Relaxed point defects in Ti3Rh5 (Pbam)

Each is one defect in a periodic cell, named by the atoms that it adds and removes. Nearby atoms may have rearranged, and its site needn't be the most stable one. Unless it was free, the lattice is the bulk crystal's, which may come from another functional.

One Rh vacancy (Rh39Ti24), relaxed in r2SCAN:
63
Lattice="-5.3718 0 8.2025 0 0 -16.405 0 -10.4191 0" pbc="T T T"
Rh -0.005 -10.405 -14.359
Rh -0.654 -7.691 -14.342
Rh -0.913 -4.141 -12.429
Rh -1.736 -9.308 -12.281
Ti -1.814 -6.679 -12.32
Ti -0.848 -1.509 -12.324
Rh -0.027 -10.407 -10.251
Rh -2.636 -5.164 -10.268
Rh -2.084 -2.426 -10.281
Ti -2.713 -10.393 -10.242
Rh -3.325 -7.897 -10.204
Rh -0.633 -7.623 -10.248
Rh -1.73 -9.249 -8.203
Ti -4.543 -8.742 -8.203
Ti -1.981 -6.629 -8.203
Rh -0.976 -4.065 -8.203
Ti -3.479 -3.636 -8.203
Ti -0.848 -1.478 -8.203
Rh -3.681 -1.071 -8.203
Ti -5.182 -5.416 -6.342
Ti -2.713 -10.393 -6.163
Rh -0.027 -10.407 -6.154
Rh -3.325 -7.897 -6.201
Rh -0.633 -7.623 -6.157
Rh -4.775 -2.809 -6.186
Rh -2.636 -5.164 -6.137
Rh -2.084 -2.426 -6.124
Rh -1.736 -9.308 -4.124
Ti -4.57 -8.923 -4.099
Ti -1.814 -6.679 -4.085
Rh -4.361 -6.339 -4.117
Ti -3.507 -3.72 -4.108
Ti -0.848 -1.509 -4.081
Rh -3.692 -1.125 -4.108
Rh -0.913 -4.141 -3.976
Rh -3.321 -7.991 -2.06
Rh -0.654 -7.691 -2.063
Ti -5.338 -5.19 -2.072
Rh -4.784 -2.761 -2.066
Ti -2.709 -0.016 -2.054
Rh -0.005 -10.405 -2.046
Rh -2.637 -5.239 -2.028
Rh -2.089 -2.473 -2.033
Rh -1.705 -9.314 0
Ti -4.552 -8.916 0
Ti -1.908 -6.731 0
Rh -4.426 -6.313 0
Rh -0.941 -4.146 0
Ti -3.533 -3.725 0
Ti -0.837 -1.494 0
Rh -3.681 -1.127 0
Rh -2.637 -5.239 2.028
Rh -2.089 -2.473 2.033
Rh -3.321 -7.991 2.06
Ti -5.338 -5.19 2.072
Rh -4.784 -2.761 2.066
Ti -2.709 -0.016 2.054
Ti -4.57 -8.923 4.099
Rh -4.361 -6.339 4.117
Ti -3.507 -3.72 4.108
Rh -3.692 -1.125 4.108
Rh -4.775 -2.809 6.186
Ti -5.182 -5.416 6.342
